Relaxed structures from a DFT study of the etch step (*N)2(*NH)Si(NH2) + HCl(g) + H2O(g) → (*N)2(*NH)SiCl + H2O(g) + NH3(g) (HCl replacing NH2, with H2O as the proton's relay) on β-Si3N4(0001) with 6.0 NH2 and 6.0 NH per nm²

They can include metastable forms and reference structures, such as a clean host or a free molecule. Learned potentials proposed many of the starting structures, and made any amorphous part.

A slab (ClH48N69OSi45), relaxed in r2SCAN+rVV10 with the first 60 atoms held:
164
Lattice="13.1581 0 0 -6.5791 11.3953 0 0 0 27.5" pbc="T T F"
H 10.907 0.976 6
H 6.859 1.361 6
H 1.971 1.461 6
H 4.328 4.775 6
H 0.28 5.159 6
H 8.55 5.26 6
H -2.251 8.573 6
H 6.859 8.958 6
H 1.971 9.058 6
H 4.546 1.866 6.36
H -0.657 2.727 6.36
H 9.269 3.005 6.359
H -2.033 5.664 6.36
H 5.922 6.525 6.36
H 2.689 6.803 6.359
H 4.546 9.463 6.36
H -0.657 10.323 6.36
H -3.89 10.602 6.359
N 8.772 0 7.197
Si 10.487 0.212 7.197
Si 7.731 1.379 7.197
Si 1.52 2.207 7.197
N -0.203 2.392 7.197
N 4.609 2.426 7.197
N 8.752 2.779 7.197
N 2.193 3.798 7.197
Si 3.908 4.011 7.197
Si 1.152 5.177 7.197
Si 8.099 6.006 7.197
N -1.97 6.225 7.197
N 6.376 6.191 7.197
N 2.173 6.577 7.197
N -4.386 7.597 7.197
Si -2.672 7.809 7.197
Si 7.731 8.975 7.197
Si 1.52 9.804 7.197
N -0.203 9.989 7.197
N 4.609 10.023 7.197
N -4.406 10.375 7.197
N 4.386 0 8.649
N 10.985 1.02 8.649
N 1.97 1.372 8.649
N 6.783 1.406 8.649
Si 5.059 1.591 8.649
Si -1.152 2.42 8.649
Si 9.251 3.586 8.649
N -2.193 3.799 8.649
N 4.406 4.818 8.649
N 0.203 5.205 8.649
N 8.549 5.171 8.649
Si -1.52 5.389 8.649
Si 5.427 6.218 8.649
Si 2.672 7.384 8.649
N 4.386 7.597 8.649
N -2.173 8.617 8.649
N 1.97 8.969 8.649
N 6.782 9.003 8.649
Si 5.059 9.188 8.649
Si -1.152 10.017 8.649
Si -3.908 11.183 8.649
N 8.773 0 10.13
Si 10.493 0.201 10.102
Si 7.74 1.39 10.102
Si 1.507 2.211 10.098
N -0.218 2.392 10.096
N 4.615 2.412 10.097
N 8.761 2.794 10.096
N 2.193 3.799 10.133
Si 3.915 4 10.104
Si 1.158 5.189 10.103
Si 8.085 6.005 10.104
N -1.958 6.213 10.097
N 6.359 6.187 10.096
N 2.179 6.589 10.094
N -4.386 7.596 10.127
Si -2.667 7.797 10.098
Si 7.735 8.983 10.102
Si 1.508 9.804 10.102
N -0.218 9.991 10.093
N 4.614 10.01 10.092
N -4.4 10.387 10.091
N -2.17 8.607 11.55
N 6.785 9.007 11.547
Si -3.912 11.194 11.547
N 10.989 1.005 11.556
N 1.963 1.377 11.551
N 6.797 1.415 11.555
Si 5.08 1.586 11.555
Si -1.165 2.409 11.557
Si 9.245 3.605 11.56
N 4.41 4.8 11.56
N 0.218 5.214 11.561
N 8.536 5.18 11.559
Si -1.502 5.389 11.562
Si 5.418 6.207 11.561
Si 2.665 7.396 11.557
N 4.383 7.593 11.648
N 1.95 8.969 11.555
Si 5.068 9.181 11.552
Si -1.158 10.007 11.555
N 4.385 -0.001 11.663
N -2.191 3.802 11.656
N -0.152 2.416 12.938
N 4.573 2.461 12.933
N 8.747 2.731 12.939
N 6.424 6.22 12.942
N -2.01 6.263 12.945
N 2.175 6.515 12.938
N -0.154 10.01 12.936
N 4.552 10.049 12.928
N -4.439 10.323 12.916
Si 10.473 0.227 13.02
Si 7.725 1.365 13.022
Si 1.542 2.209 13.003
Si 3.905 4.031 13.029
Si 1.146 5.154 13.026
Si 8.119 6.012 13.026
Si -2.69 7.831 13.003
Si 7.695 8.952 13.023
Si 1.542 9.802 13.02
N 2.2 3.788 13.196
N -4.385 7.608 13.167
N 2.19 11.394 13.178
H 9.494 2.694 13.632
H -0.485 3.1 13.617
H -2.45 5.634 13.619
H 2.929 6.481 13.623
H 6.091 6.896 13.631
H 4.149 9.416 13.619
H -3.73 10.315 13.635
H -0.485 10.688 13.622
H 4.298 1.835 13.679
N 10.91 1.128 14.425
N 6.729 1.292 14.429
N 4.339 4.921 14.436
N 0.145 5.071 14.429
N 8.697 5.203 14.435
N -2.188 8.715 14.44
N 6.711 8.883 14.428
N 2.098 8.973 14.425
N 1.999 1.316 14.462
H 6.022 9.613 14.528
H 1.422 0.481 14.554
H 11.886 1.349 14.557
H 6.128 2.074 14.64
H 8.385 4.258 14.602
H 5.309 5.156 14.585
H -0.547 5.794 14.561
H 1.803 8.019 14.574
H -1.181 8.686 14.571
H -2.397 10.338 14.981
H 3.329 0.364 15.069
H 10.491 0.803 15.285
H 7.188 0.957 15.264
H 1.818 1.903 15.272
H 3.884 4.643 15.294
H 0.63 4.864 15.291
H 8.653 5.76 15.279
H -2.655 8.346 15.269
H 7.254 8.804 15.287
H 2.09 9.506 15.283
O -2.658 11.118 15.58
H -3.377 10.524 16.292
Cl -4.333 9.513 17.077

A slab (ClH48N69OSi45), relaxed in r2SCAN+rVV10 with the first 60 atoms held:
164
Lattice="13.1581 0 0 -6.5791 11.3953 0 0 0 27.5" pbc="T T F"
H 10.907 0.976 6
H 6.859 1.361 6
H 1.971 1.461 6
H 4.328 4.775 6
H 0.28 5.159 6
H 8.55 5.26 6
H -2.251 8.573 6
H 6.859 8.958 6
H 1.971 9.058 6
H 4.546 1.866 6.36
H -0.657 2.727 6.36
H 9.269 3.005 6.359
H -2.033 5.664 6.36
H 5.922 6.525 6.36
H 2.689 6.803 6.359
H 4.546 9.463 6.36
H -0.657 10.323 6.36
H -3.89 10.602 6.359
N 8.772 0 7.197
Si 10.487 0.212 7.197
Si 7.731 1.379 7.197
Si 1.52 2.207 7.197
N -0.203 2.392 7.197
N 4.609 2.426 7.197
N 8.752 2.779 7.197
N 2.193 3.798 7.197
Si 3.908 4.011 7.197
Si 1.152 5.177 7.197
Si 8.099 6.006 7.197
N -1.97 6.225 7.197
N 6.376 6.191 7.197
N 2.173 6.577 7.197
N -4.386 7.597 7.197
Si -2.672 7.809 7.197
Si 7.731 8.975 7.197
Si 1.52 9.804 7.197
N -0.203 9.989 7.197
N 4.609 10.023 7.197
N -4.406 10.375 7.197
N 4.386 0 8.649
N 10.985 1.02 8.649
N 1.97 1.372 8.649
N 6.783 1.406 8.649
Si 5.059 1.591 8.649
Si -1.152 2.42 8.649
Si 9.251 3.586 8.649
N -2.193 3.799 8.649
N 4.406 4.818 8.649
N 0.203 5.205 8.649
N 8.549 5.171 8.649
Si -1.52 5.389 8.649
Si 5.427 6.218 8.649
Si 2.672 7.384 8.649
N 4.386 7.597 8.649
N -2.173 8.617 8.649
N 1.97 8.969 8.649
N 6.782 9.003 8.649
Si 5.059 9.188 8.649
Si -1.152 10.017 8.649
Si -3.908 11.183 8.649
N 8.772 0 10.128
Si 10.493 0.201 10.104
Si 7.739 1.391 10.102
Si 1.504 2.208 10.099
N -0.22 2.391 10.095
N 4.618 2.414 10.095
N 8.76 2.793 10.096
N 2.191 3.798 10.125
Si 3.91 3.997 10.1
Si 1.158 5.188 10.103
Si 8.09 6.006 10.102
N -1.961 6.211 10.097
N 6.363 6.192 10.097
N 2.18 6.591 10.095
N -4.385 7.598 10.129
Si -2.663 7.797 10.102
Si 7.739 8.985 10.098
Si 1.506 9.806 10.101
N -0.219 9.987 10.096
N 4.618 10.009 10.096
N -4.4 10.388 10.092
N 1.959 1.38 11.55
Si 5.408 6.204 11.548
Si -3.911 11.203 11.548
N 10.991 1 11.558
N 6.796 1.419 11.556
Si 5.077 1.587 11.556
Si -1.161 2.406 11.56
Si 9.249 3.601 11.558
N 4.399 4.804 11.553
N 0.217 5.219 11.557
N 8.541 5.179 11.556
Si -1.501 5.384 11.559
Si 2.661 7.4 11.556
N -2.171 8.599 11.559
N 1.953 8.976 11.556
N 6.793 9.007 11.553
Si 5.072 9.182 11.557
Si -1.162 10.003 11.558
N -2.192 11.394 11.649
N -2.191 3.798 11.652
N 4.381 7.595 11.652
N -0.15 2.409 12.935
N 4.567 2.453 12.938
N 8.751 2.729 12.942
N 6.424 6.188 12.923
N -2.009 6.255 12.943
N 2.164 6.527 12.939
N -0.16 10.009 12.943
N 4.564 10.044 12.946
N -4.407 10.316 12.924
Si 10.482 0.231 13.029
Si 7.725 1.362 13.021
Si 1.545 2.211 13.016
Si 3.895 4.021 13.015
Si 1.138 5.16 13.026
Si 8.118 5.994 13.025
Si -2.682 7.822 13.021
Si 7.739 8.948 13.002
Si 1.537 9.808 13.02
N 8.775 0 13.175
N 2.194 3.804 13.175
N 8.769 7.584 13.174
H 4.145 1.825 13.623
H 9.51 2.681 13.623
H -2.399 5.619 13.636
H 2.897 6.531 13.644
H 4.105 9.418 13.609
H -3.645 10.274 13.6
H -0.495 10.69 13.624
H -0.514 3.035 13.651
H 5.913 6.471 13.747
N 10.909 1.125 14.438
N 6.724 1.279 14.426
N 2.113 1.363 14.411
N 0.152 5.084 14.435
N 8.649 5.186 14.447
N -2.268 8.732 14.438
N 2.107 8.979 14.427
H 6.089 9.75 14.433
H 1.711 0.437 14.486
N 4.365 4.889 14.45
N 6.862 9.09 14.511
H 6.042 2.009 14.569
H 8.383 4.227 14.609
H -0.504 5.827 14.619
H 1.754 8.047 14.594
H -1.286 8.924 14.58
H 11.886 1.27 14.655
H 5.338 4.801 14.714
H 6.49 8.23 14.892
H 3.787 4.643 15.245
H 10.426 0.829 15.276
H 7.211 1.053 15.282
H 1.908 1.859 15.272
H 0.592 4.747 15.278
H 8.686 5.73 15.296
H -2.696 8.377 15.284
H 2.085 9.532 15.273
H -5.28 9.696 15.662
H -3.919 10.457 15.998
O -4.724 10.121 16.412
H -5.526 11.201 16.821
Cl 0.177 0.868 17.166

A slab (ClH48N69OSi45), relaxed in r2SCAN+rVV10 with the first 60 atoms held:
164
Lattice="13.1581 0 0 -6.5791 11.3953 0 0 0 27.5" pbc="T T F"
H 10.907 0.976 6
H 6.859 1.361 6
H 1.971 1.461 6
H 4.328 4.775 6
H 0.28 5.159 6
H 8.55 5.26 6
H -2.251 8.573 6
H 6.859 8.958 6
H 1.971 9.058 6
H 4.546 1.866 6.36
H -0.657 2.727 6.36
H 9.269 3.005 6.359
H -2.033 5.664 6.36
H 5.922 6.525 6.36
H 2.689 6.803 6.359
H 4.546 9.463 6.36
H -0.657 10.323 6.36
H -3.89 10.602 6.359
N 8.772 0 7.197
Si 10.487 0.212 7.197
Si 7.731 1.379 7.197
Si 1.52 2.207 7.197
N -0.203 2.392 7.197
N 4.609 2.426 7.197
N 8.752 2.779 7.197
N 2.193 3.798 7.197
Si 3.908 4.011 7.197
Si 1.152 5.177 7.197
Si 8.099 6.006 7.197
N -1.97 6.225 7.197
N 6.376 6.191 7.197
N 2.173 6.577 7.197
N -4.386 7.597 7.197
Si -2.672 7.809 7.197
Si 7.731 8.975 7.197
Si 1.52 9.804 7.197
N -0.203 9.989 7.197
N 4.609 10.023 7.197
N -4.406 10.375 7.197
N 4.386 0 8.649
N 10.985 1.02 8.649
N 1.97 1.372 8.649
N 6.783 1.406 8.649
Si 5.059 1.591 8.649
Si -1.152 2.42 8.649
Si 9.251 3.586 8.649
N -2.193 3.799 8.649
N 4.406 4.818 8.649
N 0.203 5.205 8.649
N 8.549 5.171 8.649
Si -1.52 5.389 8.649
Si 5.427 6.218 8.649
Si 2.672 7.384 8.649
N 4.386 7.597 8.649
N -2.173 8.617 8.649
N 1.97 8.969 8.649
N 6.782 9.003 8.649
Si 5.059 9.188 8.649
Si -1.152 10.017 8.649
Si -3.908 11.183 8.649
Si 10.495 0.199 10.103
Si 7.742 1.388 10.1
Si 1.505 2.209 10.098
N -0.22 2.388 10.096
N 4.615 2.414 10.098
N 8.759 2.793 10.095
N 2.191 3.798 10.125
Si 3.91 4.003 10.101
Si 1.158 5.191 10.103
Si 8.084 6.006 10.103
N -1.96 6.211 10.096
N 6.359 6.189 10.095
N 2.181 6.592 10.094
N -4.386 7.597 10.129
Si -2.665 7.795 10.101
Si 7.739 8.987 10.102
Si 1.508 9.805 10.101
N -0.218 9.988 10.094
N 4.619 10.009 10.094
N -4.398 10.39 10.096
N 2.195 11.394 10.128
Si 5.081 1.583 11.549
N 10.988 0.999 11.559
N 1.958 1.379 11.554
N 6.8 1.406 11.556
Si -1.168 2.404 11.556
Si 9.247 3.607 11.555
N -2.192 3.799 11.649
N 4.398 4.808 11.553
N 0.221 5.218 11.558
N 8.53 5.177 11.557
Si -1.498 5.385 11.559
Si 5.415 6.206 11.556
Si 2.668 7.401 11.556
N 4.387 7.598 11.649
N -2.172 8.6 11.555
N 1.953 8.975 11.556
N 6.797 9.019 11.557
Si 5.076 9.184 11.556
Si -1.162 10 11.553
Si -3.91 11.198 11.556
N -2.19 11.392 11.651
N -0.159 2.416 12.938
N 4.588 2.471 12.923
N 8.751 2.731 12.937
N 6.42 6.208 12.938
N -2.009 6.253 12.939
N 2.169 6.531 12.938
N -0.156 10.01 12.937
N 4.565 10.05 12.935
N -4.4 10.323 12.944
Si 10.478 0.225 13.03
Si 7.734 1.363 13.014
Si 1.533 2.232 13.001
Si 3.905 4.033 13.025
Si 1.144 5.168 13.03
Si 8.116 6.004 13.028
Si -2.682 7.819 13.017
Si 7.722 8.958 13.021
Si 1.54 9.801 13.023
N 2.203 3.803 13.168
N -4.387 7.598 13.181
N 2.19 11.391 13.183
H 9.511 2.687 13.616
H -0.498 3.103 13.613
H -2.413 5.617 13.627
H 2.908 6.517 13.637
H 6.072 6.871 13.63
H 4.171 9.416 13.629
H -3.629 10.242 13.609
H -0.533 10.634 13.644
H 4.69 1.921 13.765
H 1.597 0.408 14.418
N 10.91 1.112 14.427
N 4.343 4.891 14.449
N 0.166 5.078 14.432
N 8.68 5.193 14.429
N -2.244 8.725 14.429
N 6.724 8.894 14.429
N 2.092 8.976 14.434
N 1.856 1.389 14.508
N 6.749 1.353 14.456
H 11.853 1.414 14.603
H 8.482 4.223 14.605
H 5.309 5.121 14.627
H -0.54 5.768 14.626
H 1.761 8.038 14.606
H -1.256 8.868 14.584
H 6.062 9.641 14.583
H 6.403 2.26 14.742
H 2.831 1.403 14.788
H 7.237 0.934 15.238
H 10.361 1.042 15.268
H 0.555 4.666 15.268
H 3.826 4.676 15.288
H 8.831 5.721 15.273
H -2.69 8.387 15.272
H 7.204 8.638 15.28
H 2.113 9.529 15.279
H 1.029 2.17 15.712
O 0.589 2.709 16.464
H -0.897 3.166 16.568
Cl 11.006 3.614 16.829
H 0.776 2.237 17.279

A slab (ClH48N69OSi45), relaxed in r2SCAN+rVV10 with the first 60 atoms held:
164
Lattice="13.1581 0 0 -6.5791 11.3953 0 0 0 27.5" pbc="T T F"
H 10.907 0.976 6
H 6.859 1.361 6
H 1.971 1.461 6
H 4.328 4.775 6
H 0.28 5.159 6
H 8.55 5.26 6
H -2.251 8.573 6
H 6.859 8.958 6
H 1.971 9.058 6
H 4.546 1.866 6.36
H -0.657 2.727 6.36
H 9.269 3.005 6.359
H -2.033 5.664 6.36
H 5.922 6.525 6.36
H 2.689 6.803 6.359
H 4.546 9.463 6.36
H -0.657 10.323 6.36
H -3.89 10.602 6.359
N 8.772 0 7.197
Si 10.487 0.212 7.197
Si 7.731 1.379 7.197
Si 1.52 2.207 7.197
N -0.203 2.392 7.197
N 4.609 2.426 7.197
N 8.752 2.779 7.197
N 2.193 3.798 7.197
Si 3.908 4.011 7.197
Si 1.152 5.177 7.197
Si 8.099 6.006 7.197
N -1.97 6.225 7.197
N 6.376 6.191 7.197
N 2.173 6.577 7.197
N -4.386 7.597 7.197
Si -2.672 7.809 7.197
Si 7.731 8.975 7.197
Si 1.52 9.804 7.197
N -0.203 9.989 7.197
N 4.609 10.023 7.197
N -4.406 10.375 7.197
N 4.386 0 8.649
N 10.985 1.02 8.649
N 1.97 1.372 8.649
N 6.783 1.406 8.649
Si 5.059 1.591 8.649
Si -1.152 2.42 8.649
Si 9.251 3.586 8.649
N -2.193 3.799 8.649
N 4.406 4.818 8.649
N 0.203 5.205 8.649
N 8.549 5.171 8.649
Si -1.52 5.389 8.649
Si 5.427 6.218 8.649
Si 2.672 7.384 8.649
N 4.386 7.597 8.649
N -2.173 8.617 8.649
N 1.97 8.969 8.649
N 6.782 9.003 8.649
Si 5.059 9.188 8.649
Si -1.152 10.017 8.649
Si -3.908 11.183 8.649
N 8.774 0.002 10.126
Si 10.494 0.201 10.103
Si 7.739 1.39 10.107
Si 1.506 2.215 10.081
N -0.219 2.388 10.1
N 4.611 2.412 10.103
N 8.76 2.794 10.099
N 2.189 3.799 10.115
Si 3.911 4.005 10.1
Si 1.158 5.194 10.102
Si 8.086 6.006 10.103
N -1.963 6.21 10.096
N 6.362 6.193 10.094
N 2.18 6.593 10.095
N -4.387 7.597 10.127
Si -2.666 7.795 10.101
Si 7.736 8.983 10.102
Si 1.51 9.807 10.101
N -0.217 9.989 10.093
N 4.619 10.012 10.095
N -4.397 10.386 10.092
N 1.973 1.374 11.53
N 4.391 4.82 11.542
Si -3.901 11.186 11.548
N 10.991 1.001 11.561
N 6.799 1.409 11.565
Si 5.082 1.589 11.563
Si -1.164 2.402 11.566
Si 9.246 3.606 11.562
N 0.215 5.217 11.554
N 8.542 5.183 11.557
Si -1.502 5.387 11.562
Si 5.414 6.209 11.554
Si 2.668 7.402 11.559
N 4.387 7.602 11.649
N -2.174 8.603 11.553
N 1.955 8.976 11.553
N 6.796 9.025 11.558
Si 5.075 9.188 11.56
Si -1.158 9.999 11.553
N -2.188 3.795 11.663
N -2.187 11.392 11.653
Si 1.548 2.272 12.919
N 4.576 2.476 12.94
N 8.736 2.74 12.945
N 6.422 6.199 12.931
N -2.004 6.258 12.943
N 2.158 6.545 12.944
N -0.154 10.002 12.935
N 4.571 10.057 12.943
Si 10.474 0.229 13.028
Si 7.73 1.366 13.034
N -0.143 2.392 12.959
Si 3.912 4.055 13.025
Si 1.136 5.181 13.028
Si 8.116 6.01 13.024
Si -2.681 7.823 13.018
Si 7.717 8.962 13.026
Si 1.544 9.8 13.021
N -4.408 10.34 12.951
N 2.203 3.817 13.11
N -4.386 7.605 13.175
N 2.192 11.391 13.167
H 9.478 2.717 13.643
H -0.451 3.11 13.621
H -2.393 5.628 13.643
H 2.906 6.502 13.638
H 4.161 9.421 13.627
H -3.623 10.22 13.596
H -0.53 10.635 13.635
H 6.041 6.799 13.659
H 4.913 2.058 13.799
H 3.051 1.144 14.376
N 10.883 1.141 14.43
N 2.058 1.37 14.431
N 4.281 4.941 14.44
N 0.174 5.025 14.437
N 8.679 5.194 14.437
N -2.252 8.742 14.423
N 6.732 8.9 14.435
N 2.105 8.988 14.433
H 1.562 0.483 14.526
N 6.768 1.296 14.47
H 11.839 1.394 14.617
H 8.34 4.257 14.602
H 1.804 8.042 14.615
H -1.266 8.89 14.586
H 6.043 9.619 14.596
H 5.246 5.035 14.721
H -0.479 5.754 14.676
H 6.395 2.107 14.953
H 7.136 0.667 15.169
H 3.708 4.658 15.233
H 10.383 0.908 15.276
H 1.959 2.006 15.288
H 0.672 4.669 15.252
H 8.632 5.743 15.285
H -2.708 8.424 15.269
H 7.188 8.611 15.288
H 2.143 9.539 15.278
O 5.24 2.839 16.554
H 4.276 3.012 16.63
Cl 2.155 3.335 16.709
H 5.494 2.579 17.443

A slab (ClH43N68Si45), relaxed in r2SCAN+rVV10 with the first 60 atoms held:
157
Lattice="13.1581 0 0 -6.5791 11.3953 0 0 0 27.5" pbc="T T F"
H 10.907 0.976 6
H 6.859 1.361 6
H 1.971 1.461 6
H 4.328 4.775 6
H 0.28 5.159 6
H 8.55 5.26 6
H -2.251 8.573 6
H 6.859 8.958 6
H 1.971 9.058 6
H 4.546 1.866 6.36
H -0.657 2.727 6.36
H 9.269 3.005 6.359
H -2.033 5.664 6.36
H 5.922 6.525 6.36
H 2.689 6.803 6.359
H 4.546 9.463 6.36
H -0.657 10.323 6.36
H -3.89 10.602 6.359
N 8.772 0 7.197
Si 10.487 0.212 7.197
Si 7.731 1.379 7.197
Si 1.52 2.207 7.197
N -0.203 2.392 7.197
N 4.609 2.426 7.197
N 8.752 2.779 7.197
N 2.193 3.798 7.197
Si 3.908 4.011 7.197
Si 1.152 5.177 7.197
Si 8.099 6.006 7.197
N -1.97 6.225 7.197
N 6.376 6.191 7.197
N 2.173 6.577 7.197
N -4.386 7.597 7.197
Si -2.672 7.809 7.197
Si 7.731 8.975 7.197
Si 1.52 9.804 7.197
N -0.203 9.989 7.197
N 4.609 10.023 7.197
N -4.406 10.375 7.197
N 4.386 0 8.649
N 10.985 1.02 8.649
N 1.97 1.372 8.649
N 6.783 1.406 8.649
Si 5.059 1.591 8.649
Si -1.152 2.42 8.649
Si 9.251 3.586 8.649
N -2.193 3.799 8.649
N 4.406 4.818 8.649
N 0.203 5.205 8.649
N 8.549 5.171 8.649
Si -1.52 5.389 8.649
Si 5.427 6.218 8.649
Si 2.672 7.384 8.649
N 4.386 7.597 8.649
N -2.173 8.617 8.649
N 1.97 8.969 8.649
N 6.782 9.003 8.649
Si 5.059 9.188 8.649
Si -1.152 10.017 8.649
Si -3.908 11.183 8.649
N 8.772 0 10.129
Si 10.493 0.199 10.102
Si 7.739 1.39 10.101
Si 1.508 2.211 10.098
N -0.218 2.388 10.098
N 4.615 2.413 10.096
N 8.76 2.792 10.094
N 2.192 3.8 10.126
Si 3.914 4.001 10.101
Si 1.158 5.192 10.101
Si 8.085 6.007 10.102
N -1.964 6.211 10.093
N 6.36 6.189 10.095
N 2.181 6.592 10.095
N -4.385 7.597 10.128
Si -2.665 7.797 10.103
Si 7.737 8.984 10.102
Si 1.505 9.805 10.102
N -0.22 9.989 10.095
N 4.617 10.01 10.094
N -4.404 10.392 10.094
N 4.386 0 11.65
N 10.988 1.001 11.557
N 1.961 1.381 11.564
N 6.796 1.417 11.556
Si 5.077 1.584 11.553
Si -1.17 2.406 11.555
Si 9.245 3.603 11.556
N -2.193 3.799 11.65
N 4.409 4.803 11.554
N 0.213 5.221 11.553
N 8.53 5.174 11.556
Si -1.507 5.389 11.557
Si 5.417 6.208 11.557
Si 2.666 7.404 11.557
N 4.385 7.596 11.649
N -2.169 8.598 11.555
N 1.953 8.976 11.556
N 6.792 9.003 11.552
Si 5.076 9.182 11.556
Si -1.164 10.002 11.558
Si -3.911 11.189 11.557
N -0.163 2.417 12.944
N 4.566 2.46 12.931
N 8.753 2.725 12.937
N 6.418 6.21 12.943
N -2.015 6.256 12.937
N 2.166 6.533 12.94
N -0.156 10.013 12.937
N 4.565 10.05 12.935
N -4.416 10.311 12.917
Si 10.478 0.225 13.023
Si 7.725 1.363 13.019
Si 1.521 2.247 12.984
Si 3.899 4.032 13.017
Si 1.136 5.174 13.017
Si 8.115 6.004 13.022
Si -2.687 7.829 13.024
Si 7.718 8.956 13.019
Si 1.538 9.805 13.022
N 2.192 3.811 13.145
N 8.771 0 13.184
N 8.768 7.593 13.182
H 9.507 2.686 13.622
H -0.507 3.085 13.633
H -2.422 5.624 13.625
H 2.915 6.494 13.63
H 6.081 6.89 13.625
H 4.175 9.418 13.631
H -0.515 10.662 13.635
H 4.317 1.838 13.691
H -3.756 10.38 13.685
N 10.919 1.123 14.432
N 6.731 1.307 14.435
N 4.318 4.916 14.437
N 0.149 5.071 14.426
N 8.68 5.173 14.428
N -2.241 8.717 14.435
N 6.72 8.885 14.429
N 2.096 8.979 14.432
H 11.902 1.286 14.598
H 6.147 2.108 14.627
H 8.367 4.223 14.57
H 5.292 5.134 14.587
H -0.513 5.811 14.607
H 1.777 8.033 14.584
H -1.259 8.891 14.593
H 6.099 9.669 14.576
Cl 2.015 1.323 14.811
H 10.456 0.819 15.277
H 7.227 1.022 15.268
H 3.871 4.586 15.281
H 0.625 4.772 15.266
H 8.628 5.711 15.282
H -2.708 8.429 15.283
H 7.24 8.684 15.273
H 2.064 9.523 15.282
